Relaxed structures: P6/mmm YB2(11-20) on P63/mmc Mg(0001)

6 cells of YB2(11-20) on 15 of Mg(0001), with [0001] along [7-5-20]; the film is strained by +0.5% and −3.5% in the plane and +0.6% along its normal. The learned potential PET-MAD placed the film on the substrate, for up to three pairs of terminations. DFT then relaxed up to 6 Å on each side of the interface, with the rest of the substrate held and the rest of the film rigid, and the same atoms of each slab alone.

The interface (84 B, 75 Mg and 42 Y atoms), relaxed in r2SCAN+rVV10:
201
Lattice="-3.1418 10.8834 0 -10.9962 -2.7208 0 0 0 38.4" pbc="T T F"
Mg -9.425 -1.814 7.678
Mg -10.996 0.907 7.678
Mg -7.854 0.907 7.678
Mg -4.712 0.907 7.678
Mg -1.571 0.907 7.678
Mg -12.567 3.628 7.678
Mg -9.425 3.628 7.678
Mg -6.283 3.628 7.678
Mg -3.142 3.628 7.678
Mg -10.996 6.349 7.678
Mg -7.854 6.349 7.678
Mg -4.713 6.349 7.678
Mg -9.425 9.07 7.678
Mg -6.283 9.07 7.678
Mg -3.142 9.07 7.678
Mg -10.995 -0.908 10.294
Mg -7.853 -0.908 10.294
Mg -4.711 -0.908 10.294
Mg -9.424 1.813 10.294
Mg -6.282 1.813 10.294
Mg -3.14 1.813 10.294
Mg -10.995 4.534 10.294
Mg -7.853 4.534 10.294
Mg -4.711 4.534 10.294
Mg -1.57 4.534 10.294
Mg -12.566 7.255 10.294
Mg -9.424 7.255 10.294
Mg -6.282 7.255 10.294
Mg -3.14 7.255 10.294
Mg -4.711 9.975 10.294
Mg -9.425 -1.814 12.892
Mg -10.996 0.907 12.892
Mg -7.854 0.907 12.892
Mg -4.713 0.907 12.892
Mg -1.571 0.907 12.892
Mg -12.567 3.628 12.892
Mg -9.425 3.628 12.892
Mg -6.283 3.628 12.892
Mg -3.142 3.628 12.892
Mg -10.996 6.349 12.892
Mg -7.854 6.349 12.892
Mg -4.713 6.349 12.892
Mg -9.425 9.07 12.892
Mg -6.283 9.069 12.892
Mg -3.142 9.069 12.892
Mg -4.65 -0.948 15.132
Mg -6.328 1.858 15.235
Mg -9.4 1.813 15.426
Mg -6.298 7.239 15.384
Mg -3.237 7.271 15.378
Mg -11.052 -0.854 15.489
Mg -11.03 4.43 15.461
Mg -4.754 4.589 15.498
Mg -1.673 4.575 15.553
Mg -12.492 7.101 15.585
Mg -4.58 10.022 15.553
Mg -7.846 -0.889 15.676
Mg -7.922 4.506 15.706
Mg -9.384 7.29 15.661
Mg -3.244 1.792 15.986
Mg -5.521 0.235 17.463
Mg -6.511 9.255 17.64
Mg -10.921 1.172 17.917
Mg -5.871 3.117 17.869
Mg -9.741 -2.037 17.954
Mg -12.995 4.432 18.021
Mg -10.475 5.766 18.131
Mg -7.667 6.312 18.148
Mg -4.833 6.532 18.092
Mg -2.934 4.121 18.701
Mg -9.787 8.633 18.747
Mg -1.83 1.207 18.952
Mg -7.8 0.564 19.127
Mg -8.57 3.705 19.191
Mg -4.036 9.112 19.226
Y -4.767 1.001 20.416
Y -11.373 3.246 20.47
Y -5.795 4.664 20.522
Y -12.296 6.891 20.493
Y -6.878 8.235 20.502
Y -10.303 -0.382 20.587
B -9.895 5.461 20.722
B -8.209 5.907 20.744
B -2.78 7.412 20.726
B -7.859 -1.637 20.82
B -2.313 -0.396 20.798
B -0.631 0.054 20.816
B -8.912 1.914 20.808
B -7.217 2.382 20.785
B -3.373 3.226 20.849
B -1.72 3.648 20.817
B -4.456 6.964 20.751
B -6.202 -1.218 20.856
B -5.156 -1.025 22.242
B -3.349 -0.617 22.236
B -6.195 2.601 22.235
B -4.397 3.02 22.25
B -12.739 4.863 22.208
B -10.93 5.28 22.21
Y -3.08 5.325 22.238
B -7.246 6.21 22.238
B -5.433 6.661 22.24
Y -9.608 7.552 22.224
B -10.64 -2.405 22.274
B -8.844 -1.957 22.268
Y -7.535 0.352 22.301
B -11.706 1.222 22.256
Y -2.024 1.637 22.289
B -9.908 1.665 22.264
Y -8.574 3.934 22.295
Y -4.111 8.933 22.306
B -7.907 -1.733 23.93
B -6.086 -1.279 23.933
Y -10.274 -0.368 23.918
B -2.421 -0.373 23.941
B -0.577 0.083 23.943
Y -4.774 0.993 23.892
B -8.975 1.903 23.943
B -7.128 2.359 23.94
Y -11.33 3.268 23.89
B -3.465 3.263 23.934
B -1.643 3.715 23.928
Y -5.817 4.626 23.895
B -10.004 5.533 23.92
B -8.179 5.983 23.924
Y -12.352 6.877 23.894
B -4.508 6.886 23.928
B -2.68 7.334 23.927
Y -6.874 8.244 23.892
B -10.658 -2.406 25.57
B -8.838 -1.958 25.569
B -5.16 -1.046 25.57
B -3.339 -0.597 25.569
Y -7.524 0.312 25.569
B -11.706 1.222 25.57
B -9.885 1.67 25.569
Y -2.026 1.673 25.569
B -6.207 2.582 25.57
B -4.387 3.031 25.569
Y -8.571 3.94 25.569
B -12.753 4.849 25.57
B -10.932 5.298 25.569
Y -3.073 5.3 25.569
B -7.255 6.21 25.57
B -5.434 6.658 25.569
Y -9.618 7.568 25.569
Y -4.12 8.928 25.569
B -7.906 -1.726 27.19
B -6.091 -1.276 27.188
B -2.408 -0.366 27.19
B -0.593 0.084 27.188
B -8.953 1.901 27.19
B -7.139 2.351 27.188
B -3.455 3.262 27.19
B -1.641 3.712 27.188
B -10.001 5.529 27.19
B -8.186 5.979 27.188
B -4.503 6.89 27.19
B -2.688 7.34 27.188
Y -10.272 -0.367 27.267
Y -4.774 0.993 27.267
Y -11.32 3.26 27.267
Y -5.822 4.621 27.267
Y -12.367 6.888 27.267
Y -6.869 8.249 27.267
Y -7.524 0.312 28.843
Y -2.026 1.673 28.843
Y -8.571 3.94 28.843
Y -3.073 5.3 28.843
Y -9.618 7.568 28.843
Y -4.12 8.928 28.843
B -10.628 -2.4 28.944
B -8.868 -1.965 28.941
B -5.13 -1.039 28.944
B -3.37 -0.604 28.941
B -11.675 1.228 28.944
B -9.915 1.663 28.941
B -6.177 2.588 28.944
B -4.417 3.024 28.941
B -12.722 4.856 28.944
B -10.962 5.291 28.941
B -7.224 6.216 28.944
B -5.464 6.651 28.941
B -7.809 -1.713 30.319
B -6.19 -1.286 30.313
B -2.311 -0.352 30.319
B -0.692 0.074 30.313
B -8.856 1.915 30.319
B -7.238 2.342 30.313
B -3.358 3.275 30.319
B -1.739 3.702 30.313
B -9.903 5.543 30.319
B -8.285 5.969 30.313
B -4.405 6.903 30.319
B -2.787 7.33 30.313
Y -10.269 -0.367 30.766
Y -4.771 0.994 30.766
Y -11.316 3.261 30.766
Y -5.818 4.621 30.766
Y -12.363 6.889 30.766
Y -6.865 8.249 30.766

The strained slab of P6/mmm YB2(11-20) alone (84 B and 42 Y atoms), relaxed in r2SCAN+rVV10:
126
Lattice="-3.1418 10.8834 0 -10.9962 -2.7208 0 0 0 24" pbc="T T F"
Y -10.269 -0.381 6.828
Y -4.772 0.979 6.828
Y -11.316 3.247 6.828
Y -5.819 4.607 6.828
Y -12.364 6.874 6.828
Y -6.866 8.235 6.828
B -7.791 -1.728 7.27
B -6.206 -1.302 7.271
B -2.292 -0.367 7.27
B -0.708 0.058 7.271
B -8.838 1.9 7.27
B -7.253 2.325 7.271
B -3.34 3.26 7.27
B -1.756 3.686 7.271
B -9.885 5.528 7.27
B -8.301 5.953 7.271
B -4.387 6.888 7.27
B -2.803 7.314 7.271
B -10.627 -2.406 8.628
B -8.867 -1.984 8.629
B -5.129 -1.046 8.628
B -3.369 -0.624 8.629
B -11.675 1.221 8.628
B -9.914 1.644 8.629
B -6.177 2.582 8.628
B -4.416 3.004 8.629
B -12.722 4.849 8.628
B -10.962 5.272 8.629
B -7.224 6.21 8.628
B -5.464 6.632 8.629
Y -7.522 0.299 8.741
Y -2.024 1.659 8.741
Y -8.569 3.927 8.741
Y -3.071 5.287 8.741
Y -9.617 7.555 8.741
Y -4.118 8.915 8.741
Y -10.271 -0.382 10.307
Y -4.773 0.979 10.307
Y -11.318 3.246 10.307
Y -5.82 4.606 10.307
Y -12.366 6.874 10.307
Y -6.868 8.234 10.307
B -7.909 -1.744 10.38
B -6.088 -1.287 10.381
B -2.411 -0.383 10.38
B -0.59 0.074 10.381
B -8.956 1.884 10.38
B -7.135 2.341 10.381
B -3.458 3.244 10.38
B -1.637 3.701 10.381
B -10.003 5.512 10.38
B -8.183 5.969 10.381
B -4.505 6.872 10.38
B -2.685 7.329 10.381
B -10.657 -2.42 12
B -8.837 -1.971 11.999
B -5.159 -1.06 12
B -3.339 -0.611 11.999
Y -7.523 0.299 11.999
B -11.705 1.208 12
B -9.884 1.657 11.999
Y -2.025 1.659 11.999
B -6.207 2.568 12
B -4.386 3.017 11.999
Y -8.57 3.926 11.999
B -12.752 4.836 12
B -10.931 5.284 11.999
Y -3.072 5.287 11.999
B -7.254 6.196 12
B -5.433 6.645 11.999
Y -9.617 7.554 11.999
Y -4.119 8.915 11.999
B -7.905 -1.74 13.62
B -6.091 -1.29 13.618
B -2.407 -0.38 13.62
B -0.592 0.07 13.618
B -8.953 1.888 13.62
B -7.138 2.338 13.618
B -3.455 3.248 13.62
B -1.64 3.698 13.618
B -10 5.516 13.62
B -8.185 5.965 13.618
B -4.502 6.876 13.62
B -2.687 7.326 13.618
Y -10.272 -0.381 13.697
Y -4.774 0.979 13.697
Y -11.319 3.247 13.697
Y -5.821 4.607 13.697
Y -12.366 6.875 13.697
Y -6.868 8.235 13.697
Y -7.523 0.299 15.273
Y -2.025 1.659 15.273
Y -8.57 3.926 15.273
Y -3.072 5.287 15.273
Y -9.617 7.554 15.273
Y -4.119 8.915 15.273
B -10.627 -2.413 15.374
B -8.867 -1.978 15.371
B -5.129 -1.053 15.374
B -3.369 -0.618 15.371
B -11.674 1.214 15.374
B -9.914 1.65 15.371
B -6.176 2.575 15.374
B -4.416 3.01 15.371
B -12.721 4.842 15.374
B -10.962 5.277 15.371
B -7.223 6.202 15.374
B -5.463 6.638 15.371
B -7.808 -1.726 16.749
B -6.189 -1.3 16.743
B -2.31 -0.366 16.749
B -0.691 0.061 16.743
B -8.855 1.901 16.749
B -7.237 2.328 16.743
B -3.357 3.262 16.749
B -1.739 3.688 16.743
B -9.902 5.529 16.749
B -8.284 5.956 16.743
B -4.404 6.89 16.749
B -2.786 7.316 16.743
Y -10.268 -0.38 17.196
Y -4.77 0.98 17.196
Y -11.315 3.247 17.196
Y -5.817 4.608 17.196
Y -12.362 6.875 17.196
Y -6.864 8.236 17.196
